Relaxed structures: I41/amd Mo2N(001) on Pm-3m SrTiO3(100)

4 cells of Mo2N(001) on 5 of SrTiO3(100), with [010] along [012]; the film is strained by +2.5% and +2.5% in the plane and −2.2% along its normal. The learned potential PET-MAD placed the film on the substrate, for up to three pairs of terminations. DFT then relaxed up to 6 Å on each side of the interface, with the rest of the substrate held and the rest of the film rigid, and the same atoms of each slab alone.

The interface (48 Mo, 24 N, 75 O, 25 Sr and 25 Ti atoms), relaxed in r2SCAN+rVV10:
197
Lattice="3.902 7.804 0 -7.804 3.902 0 0 0 43.2" pbc="T T F"
O -1.954 1.948 6.789
O -5.856 5.85 6.789
O -1.954 5.85 6.789
O 1.948 5.85 6.789
O -1.954 9.752 6.789
Sr -7.8 3.904 6.998
Sr -3.898 3.904 6.998
Sr 0.004 3.904 6.998
Sr -3.898 7.806 6.998
Sr 0.004 7.806 6.998
O -0.001 1.949 8.735
Ti -1.95 1.952 8.69
O -5.854 3.9 8.734
O -1.952 3.9 8.734
O 1.95 3.9 8.734
Ti -5.852 5.854 8.69
O -3.903 5.851 8.735
Ti -1.95 5.854 8.69
O -0.001 5.851 8.735
Ti 1.952 5.854 8.69
O -1.952 7.802 8.734
O 1.95 7.802 8.734
O -3.903 9.753 8.735
Ti -1.95 9.756 8.69
O -0.001 9.753 8.735
O -1.952 1.949 10.701
Sr -7.802 3.903 10.743
Sr -3.9 3.903 10.743
Sr 0.002 3.903 10.743
O -5.854 5.851 10.701
O -1.952 5.851 10.701
O 1.95 5.851 10.701
Sr -3.9 7.805 10.743
Sr 0.002 7.805 10.743
O -1.952 9.753 10.701
O -3.902 1.951 12.636
Ti -1.951 1.951 12.636
O 0 1.951 12.636
O -5.853 3.902 12.636
O -1.951 3.902 12.636
O 1.951 3.902 12.636
Ti -5.853 5.853 12.636
O -3.902 5.853 12.636
Ti -1.951 5.853 12.636
O 0 5.853 12.636
Ti 1.951 5.853 12.636
O -1.951 7.804 12.636
O 1.951 7.804 12.636
O -3.902 9.755 12.636
Ti -1.951 9.755 12.636
Sr 0 0 14.587
O -1.951 1.951 14.587
Sr -3.902 3.902 14.587
Sr 0 3.902 14.587
O -5.853 5.853 14.587
O -1.951 5.853 14.587
O 1.951 5.853 14.587
Sr -3.902 7.804 14.587
Sr 0 7.804 14.587
O -1.951 9.755 14.587
O -3.902 1.951 16.538
Ti -1.951 1.951 16.538
O 0 1.951 16.538
O -5.853 3.902 16.538
O -1.951 3.902 16.538
O 1.951 3.902 16.538
Ti -5.853 5.853 16.538
O -3.902 5.853 16.538
Ti -1.951 5.853 16.538
O 0 5.853 16.538
Ti 1.951 5.853 16.538
O -1.951 7.804 16.538
O 1.951 7.804 16.538
O -3.902 9.755 16.538
Ti -1.951 9.755 16.538
Sr 0 0 18.489
O -1.951 1.951 18.489
Sr -3.902 3.902 18.489
Sr 0 3.902 18.489
O -5.853 5.853 18.489
O -1.951 5.853 18.489
O 1.951 5.853 18.489
Sr -3.902 7.804 18.489
Sr 0 7.804 18.489
O -1.951 9.755 18.489
O -0.022 1.921 20.341
Ti -1.927 1.971 20.407
O -5.826 3.891 20.446
O -1.971 3.931 20.379
Ti -1.944 5.841 20.43
Ti 1.926 5.839 20.417
Ti -5.874 5.869 20.408
O 0.022 5.858 20.389
O -5.843 7.778 20.395
O -1.969 7.808 20.441
Ti -1.95 9.744 20.414
O 0.002 9.728 20.44
O 1.949 7.798 20.546
O -3.895 9.768 20.457
O -3.906 5.854 20.566
Sr -3.916 3.834 22.287
Sr -0.041 7.823 22.326
Sr -3.889 11.683 22.271
O -1.909 2.224 22.373
O 1.954 5.605 22.411
O -6.18 5.822 22.389
O -1.675 5.892 22.418
Sr -3.922 7.857 22.366
Sr 0.012 3.964 22.548
O -1.906 9.737 22.491
O -3.933 5.802 23.704
O 1.966 7.833 23.722
Ti -1.969 1.923 24.235
Ti -5.827 5.748 24.223
Ti -2.197 5.887 24.245
Ti 1.994 6.09 24.242
O -3.849 10.088 24.435
O -2.038 3.947 24.451
O -5.685 7.604 24.515
O 0.053 9.344 24.516
Ti -1.944 9.743 24.459
O -0.079 1.767 24.567
O -5.409 3.855 24.563
O 0.169 5.91 24.597
O -2.323 7.788 24.561
N -3.79 5.775 26.4
N 2.054 7.597 26.396
N 0.085 3.796 26.548
Mo -1.914 4.498 26.529
Mo -5.677 7.011 26.549
Mo 0.291 8.791 26.535
N -1.807 9.676 26.497
Mo -3.879 10.441 26.537
Mo -0.742 1.843 26.652
Mo -4.956 3.92 26.654
Mo 0.786 5.803 26.688
Mo -2.841 7.71 26.651
Mo -2.931 2.827 28.331
Mo -6.722 4.777 28.311
Mo -0.965 6.78 28.314
Mo -4.855 8.767 28.355
Mo -3.942 5.815 28.47
Mo 1.882 7.749 28.468
N -0.085 8.752 28.54
Mo -2.034 9.754 28.52
Mo -0.056 3.891 28.593
N -1.98 4.852 28.573
N -5.891 6.764 28.59
N -3.961 10.737 28.589
Mo -1.021 1.913 30.289
Mo -4.892 3.847 30.283
Mo 0.968 5.817 30.279
Mo -2.959 7.778 30.276
N -2.979 2.894 30.418
N -6.88 4.842 30.421
N -1.02 6.8 30.425
N -4.922 8.747 30.431
Mo -2.049 4.878 30.598
Mo -5.946 6.808 30.61
Mo -0.102 8.761 30.592
Mo -3.997 10.742 30.621
Mo -0.074 3.887 32.167
Mo -3.976 5.838 32.167
Mo 1.877 7.789 32.167
Mo -2.025 9.74 32.167
N -1.061 1.939 32.35
N -4.963 3.89 32.35
N 0.89 5.841 32.35
N -3.012 7.792 32.35
Mo -3.001 2.908 32.49
Mo -6.903 4.859 32.49
Mo -1.05 6.81 32.49
Mo -4.952 8.761 32.49
N -0.061 3.872 34.204
N -3.963 5.823 34.204
N 1.89 7.774 34.204
N -2.012 9.725 34.204
Mo -2.045 4.866 34.285
Mo -5.947 6.817 34.285
Mo -0.094 8.768 34.285
Mo -3.995 10.719 34.285
Mo -1.048 1.931 34.439
Mo -4.95 3.882 34.439
Mo 0.903 5.833 34.439
Mo -2.999 7.783 34.439
Mo -2.929 2.873 36.072
Mo -6.831 4.824 36.072
Mo -0.978 6.775 36.072
Mo -4.88 8.726 36.072
Mo -0.144 3.921 36.161
Mo -4.046 5.872 36.161
Mo 1.807 7.823 36.161
Mo -2.095 9.774 36.161
N -2.097 4.887 36.41
N -5.999 6.838 36.41
N -0.146 8.789 36.41
N -4.048 10.74 36.41

The strained slab of I41/amd Mo2N(001) alone (48 Mo and 24 N atoms), relaxed in r2SCAN+rVV10:
72
Lattice="3.902 7.804 0 -7.804 3.902 0 0 0 23.04" pbc="T T F"
N 0.033 3.815 6.483
N -3.869 5.766 6.483
N 1.984 7.717 6.483
N -1.918 9.668 6.483
Mo -1.925 4.794 6.72
Mo -5.827 6.745 6.72
Mo 0.026 8.696 6.72
Mo -3.876 10.647 6.72
Mo -0.899 1.843 6.857
Mo -4.801 3.794 6.857
Mo 1.052 5.745 6.857
Mo -2.85 7.696 6.857
Mo -2.849 2.817 8.45
Mo -6.751 4.768 8.45
Mo -0.898 6.719 8.45
Mo -4.8 8.67 8.45
Mo 0.06 3.801 8.605
Mo -3.842 5.752 8.605
Mo 2.011 7.703 8.605
Mo -1.891 9.654 8.605
N -1.856 4.758 8.689
N -5.758 6.709 8.689
N 0.095 8.66 8.689
N -3.807 10.611 8.689
Mo -0.904 1.845 10.414
Mo -4.806 3.796 10.414
Mo 1.047 5.747 10.414
Mo -2.855 7.698 10.414
N -2.863 2.824 10.551
N -6.765 4.775 10.551
N -0.912 6.726 10.551
N -4.814 8.677 10.551
Mo -1.915 4.789 10.733
Mo -5.817 6.74 10.733
Mo 0.036 8.691 10.733
Mo -3.866 10.642 10.733
Mo 0.055 3.806 12.294
Mo -3.847 5.757 12.294
Mo 2.006 7.708 12.294
Mo -1.896 9.659 12.294
N -0.932 1.858 12.476
N -4.834 3.809 12.476
N 1.019 5.76 12.476
N -2.883 7.711 12.476
Mo -2.872 2.827 12.617
Mo -6.774 4.778 12.617
Mo -0.921 6.729 12.617
Mo -4.823 8.68 12.617
N 0.068 3.791 14.33
N -3.834 5.742 14.33
N 2.019 7.693 14.33
N -1.883 9.644 14.33
Mo -1.916 4.785 14.412
Mo -5.818 6.736 14.412
Mo 0.035 8.687 14.412
Mo -3.867 10.638 14.412
Mo -0.92 1.849 14.565
Mo -4.822 3.8 14.565
Mo 1.031 5.752 14.565
Mo -2.871 7.702 14.565
Mo -2.8 2.792 16.198
Mo -6.702 4.743 16.198
Mo -0.849 6.694 16.198
Mo -4.751 8.645 16.198
Mo -0.015 3.84 16.287
Mo -3.917 5.791 16.287
Mo 1.936 7.742 16.287
Mo -1.966 9.693 16.287
N -1.968 4.806 16.536
N -5.87 6.757 16.536
N -0.017 8.708 16.536
N -3.919 10.659 16.536

The interface (48 Mo, 24 N, 75 O, 25 Sr and 25 Ti atoms), relaxed in r2SCAN+rVV10:
197
Lattice="3.902 7.804 0 -7.804 3.902 0 0 0 43.2" pbc="T T F"
O -3.856 1.979 6.818
O 0.046 1.979 6.818
O -5.815 3.936 6.812
O -1.913 3.936 6.812
O -3.856 5.881 6.818
O 0.046 5.881 6.818
O -5.815 7.838 6.812
O -1.913 7.838 6.812
O 1.989 7.838 6.812
O -3.856 9.783 6.818
Ti -2.012 1.905 6.905
Ti -5.914 5.807 6.905
Ti -2.012 5.807 6.905
Ti 1.89 5.807 6.905
Ti -2.012 9.709 6.905
Sr -3.937 3.886 8.646
Sr -0.035 3.886 8.646
Sr -3.937 7.788 8.646
Sr -0.035 7.788 8.646
Sr 3.867 7.788 8.646
O -1.932 1.957 8.746
O -5.834 5.859 8.746
O -1.932 5.859 8.746
O 1.97 5.859 8.746
O -1.932 9.761 8.746
Ti -1.994 1.948 10.714
O -3.88 1.952 10.696
O 0.022 1.952 10.696
O -5.825 3.902 10.697
O -1.923 3.902 10.697
Ti -5.896 5.85 10.714
Ti -1.994 5.85 10.714
Ti 1.908 5.85 10.714
O -3.88 5.854 10.696
O 0.022 5.854 10.696
O -5.825 7.804 10.697
O -1.923 7.804 10.697
O 1.979 7.804 10.697
O -3.88 9.755 10.696
Ti -1.994 9.752 10.714
Sr 0 0 12.636
O -1.951 1.951 12.636
Sr -3.902 3.902 12.636
Sr 0 3.902 12.636
O -5.853 5.853 12.636
O -1.951 5.853 12.636
O 1.951 5.853 12.636
Sr -3.902 7.804 12.636
Sr 0 7.804 12.636
O -1.951 9.755 12.636
O -3.902 1.951 14.587
Ti -1.951 1.951 14.587
O 0 1.951 14.587
O -5.853 3.902 14.587
O -1.951 3.902 14.587
O 1.951 3.902 14.587
Ti -5.853 5.853 14.587
O -3.902 5.853 14.587
Ti -1.951 5.853 14.587
O 0 5.853 14.587
Ti 1.951 5.853 14.587
O -1.951 7.804 14.587
O 1.951 7.804 14.587
O -3.902 9.755 14.587
Ti -1.951 9.755 14.587
Sr 0 0 16.538
O -1.951 1.951 16.538
Sr -3.902 3.902 16.538
Sr 0 3.902 16.538
O -5.853 5.853 16.538
O -1.951 5.853 16.538
O 1.951 5.853 16.538
Sr -3.902 7.804 16.538
Sr 0 7.804 16.538
O -1.951 9.755 16.538
O -3.902 1.951 18.489
Ti -1.951 1.951 18.489
O 0 1.951 18.489
O -5.853 3.902 18.489
O -1.951 3.902 18.489
O 1.951 3.902 18.489
Ti -5.853 5.853 18.489
O -3.902 5.853 18.489
Ti -1.951 5.853 18.489
O 0 5.853 18.489
Ti 1.951 5.853 18.489
O -1.951 7.804 18.489
O 1.951 7.804 18.489
O -3.902 9.755 18.489
Ti -1.951 9.755 18.489
Sr -7.789 3.921 20.383
Sr -3.901 3.904 20.399
Sr -0.013 3.886 20.381
O 1.954 5.856 20.406
Sr -3.885 7.789 20.389
Sr -0.018 7.816 20.387
O -1.964 1.943 20.46
O -5.838 5.858 20.464
O -1.963 5.86 20.462
O -1.942 9.75 20.464
O 0.027 5.83 22.277
Ti 1.953 5.858 22.287
O -5.809 7.826 22.314
O 1.912 7.787 22.316
O -3.924 9.783 22.283
Ti -1.987 1.94 22.424
O -5.826 3.949 22.395
O -1.976 3.852 22.38
Ti -1.929 5.819 22.438
Ti -5.815 5.862 22.436
Ti -1.972 9.785 22.429
O -0.049 9.753 22.437
O -0.002 1.947 22.464
O -3.853 5.851 22.454
O -1.954 7.804 22.523
Sr 0.158 3.911 24.032
Sr -3.898 3.886 24.116
Sr 0.007 7.655 24.107
Sr 3.747 7.793 24.056
Sr -3.918 7.957 24.105
O -2.145 1.737 24.426
O -1.61 5.599 24.368
O 1.96 5.873 24.415
O -5.691 6.089 24.424
O -2.273 9.995 24.381
N -0.622 9.817 26.436
N 0.774 3.976 26.476
Mo -1.341 5.115 26.545
N -3.201 6.043 26.468
N 3.023 7.828 26.509
Mo -2.467 10.517 26.531
Mo 1.976 5.905 26.596
Mo -5.229 6.641 26.585
Mo 1.236 9.096 26.56
Mo 0.012 1.958 26.82
Mo -2.005 7.748 26.978
Mo -3.835 4.058 27.055
Mo 0.173 6.839 28.302
Mo -4.002 8.836 28.299
Mo -1.802 2.945 28.43
Mo -5.942 4.882 28.407
Mo 1.032 3.957 28.526
N -0.881 4.893 28.537
N -2.976 10.791 28.5
Mo -2.865 5.94 28.6
N -4.793 6.897 28.598
Mo 2.936 7.839 28.585
N 0.959 8.786 28.593
Mo -0.899 9.765 28.565
Mo 0.058 1.991 30.335
Mo -3.886 3.892 30.313
Mo 1.995 5.882 30.329
Mo -1.879 7.884 30.324
N 0.029 6.851 30.435
N -3.859 8.827 30.433
N -1.924 2.946 30.496
N -5.792 4.933 30.482
Mo -0.941 4.922 30.619
Mo -4.904 6.888 30.636
Mo 1.022 8.802 30.629
Mo -2.91 10.743 30.584
Mo 1.004 3.943 32.2
Mo -2.898 5.894 32.2
Mo 2.955 7.845 32.2
Mo -0.947 9.795 32.2
N 0.017 1.995 32.383
N -3.885 3.946 32.383
N 1.968 5.897 32.383
N -1.934 7.848 32.383
Mo -1.923 2.964 32.523
Mo -5.825 4.915 32.523
Mo 0.028 6.866 32.523
Mo -3.874 8.817 32.523
N 1.016 3.927 34.236
N -2.886 5.878 34.236
N 2.967 7.829 34.236
N -0.935 9.78 34.236
Mo -0.967 4.921 34.318
Mo -4.869 6.872 34.318
Mo 0.984 8.823 34.318
Mo -2.918 10.774 34.318
Mo 0.029 1.986 34.471
Mo -3.873 3.937 34.471
Mo 1.98 5.888 34.471
Mo -1.922 7.839 34.471
Mo -1.851 2.929 36.105
Mo -5.753 4.88 36.105
Mo 0.1 6.831 36.105
Mo -3.802 8.782 36.105
Mo 0.933 3.977 36.193
Mo -2.969 5.928 36.193
Mo 2.884 7.879 36.193
Mo -1.018 9.83 36.193
N -1.019 4.942 36.442
N -4.921 6.893 36.442
N 0.932 8.844 36.442
N -2.97 10.795 36.442
